Relaxed structures: F-43m ZnS(110) on R3c LiTaO3(11-20)

2 cells of ZnS(110) on 1 of LiTaO3(11-20), with [001] along [1-10-1]; the film is strained by +4.6% and −4.8% in the plane and −0.1% along its normal. The learned potential PET-MAD placed the film on the substrate, for up to three pairs of terminations. DFT then relaxed up to 6 Å on each side of the interface, with the rest of the substrate held and the rest of the film rigid, and the same atoms of each slab alone.

The strained slab of F-43m ZnS(110) alone (20 S and 20 Zn atoms), relaxed in r2SCAN+rVV10:
40
Lattice="5.4536 0 0 0.6605 7.4462 0 0 0 30.72" pbc="T T F"
S 1.27 1.964 6.698
S 1.6 5.687 6.698
Zn 0.024 0.197 7.278
Zn 0.354 3.92 7.278
Zn 2.522 2.012 8.636
Zn 2.852 5.735 8.636
S 3.746 0.074 8.746
S 4.076 3.797 8.744
Zn 5.106 0.163 10.645
S 1.202 1.935 10.601
Zn 5.436 3.886 10.645
S 1.532 5.658 10.602
S 3.745 0.063 12.514
Zn 2.533 2.008 12.515
S 4.075 3.786 12.514
Zn 2.863 5.731 12.515
Zn 5.094 0.146 14.413
S 1.183 1.925 14.412
Zn 5.424 3.869 14.413
S 1.513 5.648 14.412
S 3.745 0.063 16.31
Zn 2.533 2.008 16.311
S 4.075 3.786 16.31
Zn 2.863 5.731 16.311
Zn 5.094 0.146 18.209
S 1.183 1.925 18.208
Zn 5.424 3.869 18.209
S 1.513 5.648 18.208
S 3.759 0.073 20.123
Zn 2.539 2.024 20.078
S 4.09 3.796 20.123
Zn 2.87 5.747 20.078
S 1.179 1.933 21.978
S 1.51 5.656 21.978
Zn 5.079 0.149 22.086
Zn 5.41 3.872 22.086
Zn 2.909 2.056 23.442
Zn 3.24 5.779 23.442
S 3.826 0.1 24.022
S 4.157 3.823 24.022

The interface (16 Li, 48 O, 20 S, 16 Ta and 20 Zn atoms), relaxed in r2SCAN+rVV10:
120
Lattice="5.4536 0 0 0.6605 7.4462 0 0 0 51.84" pbc="T T F"
O 1.459 1.001 6.685
O 3.684 5.318 6.792
O 5.577 3.393 6.918
Li 2.628 3.689 7.39
Li 3.29 7.171 7.374
Ta 5.497 1.573 7.598
Ta 5.247 5.171 7.702
O 5.441 7.133 7.745
O 3.503 2.045 8.453
O 1.659 4.832 8.628
O 0.751 1.888 9.285
O 4.472 4.71 9.333
O 2.903 7.151 9.496
Ta 2.657 1.63 10.076
Li 0.433 3.647 10.241
Ta 2.766 5.359 10.157
Li 0.175 0.107 10.31
O 2.503 3.407 10.793
O 4.098 1.019 11.135
O 1.067 5.752 11.098
O 1.323 1.058 11.716
O 3.78 5.685 11.813
O 5.239 3.431 12.076
Li 2.76 0.021 12.73
Ta 5.257 1.629 12.73
Li 3.09 3.744 12.73
Ta 5.587 5.352 12.73
O 5.569 7.154 13.383
O 3.444 1.983 13.638
O 1.66 4.754 13.724
O 4.387 4.754 14.292
O 0.717 1.983 14.378
O 2.842 7.154 14.633
Li 0.033 0.021 15.286
Ta 2.53 1.629 15.286
Li 0.363 3.744 15.286
Ta 2.86 5.352 15.286
O 2.512 3.431 15.94
O 1.047 5.706 16.195
O 4.056 1.031 16.28
O 1.33 1.031 16.848
O 3.774 5.706 16.934
O 5.239 3.431 17.189
Li 2.76 0.021 17.843
Ta 5.257 1.629 17.843
Li 3.09 3.744 17.843
Ta 5.587 5.352 17.843
O 5.569 7.154 18.496
O 3.444 1.983 18.751
O 1.66 4.754 18.837
O 4.387 4.754 19.404
O 0.717 1.983 19.49
O 2.842 7.154 19.745
Li 0.033 0.021 20.399
Ta 2.53 1.629 20.399
Li 0.363 3.744 20.399
Ta 2.86 5.352 20.399
O 2.512 3.431 21.052
O 4.085 1.04 21.355
O 1.053 5.69 21.378
O 1.357 0.965 21.902
O 3.756 5.715 22.07
O 5.302 3.457 22.355
Ta 5.33 1.627 22.901
Li 2.783 0.075 23.007
Li 3.037 3.805 22.993
Ta 5.494 5.388 23.021
O 5.529 7.198 23.618
O 3.5 2.025 23.786
O 1.657 4.9 24.024
O 0.932 1.804 24.444
O 4.32 4.822 24.611
O 3.136 7.226 25.248
Li 0.12 0.263 25.439
Li 5.651 3.424 25.42
Ta 2.831 1.73 25.521
Ta 2.618 5.349 25.645
O 2.103 3.39 26.081
O 4.579 2.008 26.183
O 1.122 6.096 26.521
S 3.732 4.77 27.934
Zn 5.308 6.462 27.984
S 3.077 0.787 28.099
Zn 4.522 2.581 28.116
S 0.671 2.81 29.787
Zn 2.253 4.597 29.772
Zn 1.822 0.82 29.987
S 1.005 6.502 29.964
Zn 4.811 2.716 31.736
S 3.535 4.625 31.742
S 3.249 0.945 31.803
Zn 5.052 6.395 31.797
Zn 1.876 0.84 33.664
S 0.663 2.784 33.663
Zn 2.206 4.563 33.664
S 0.994 6.508 33.663
S 3.225 0.923 35.561
Zn 4.768 2.701 35.562
S 3.555 4.646 35.561
Zn 5.098 6.424 35.562
Zn 1.876 0.84 37.46
S 0.663 2.784 37.459
Zn 2.206 4.563 37.46
S 0.994 6.508 37.459
S 3.225 0.923 39.357
Zn 4.768 2.701 39.357
S 3.555 4.646 39.357
Zn 5.098 6.424 39.357
Zn 1.869 0.823 41.226
Zn 2.199 4.546 41.226
S 0.649 2.774 41.272
S 0.979 6.497 41.272
S 3.229 0.915 43.127
S 3.559 4.638 43.127
Zn 4.782 2.699 43.235
Zn 5.113 6.422 43.235
Zn 1.498 0.791 44.591
Zn 1.829 4.514 44.591
S 0.582 2.748 45.171
S 0.912 6.471 45.171
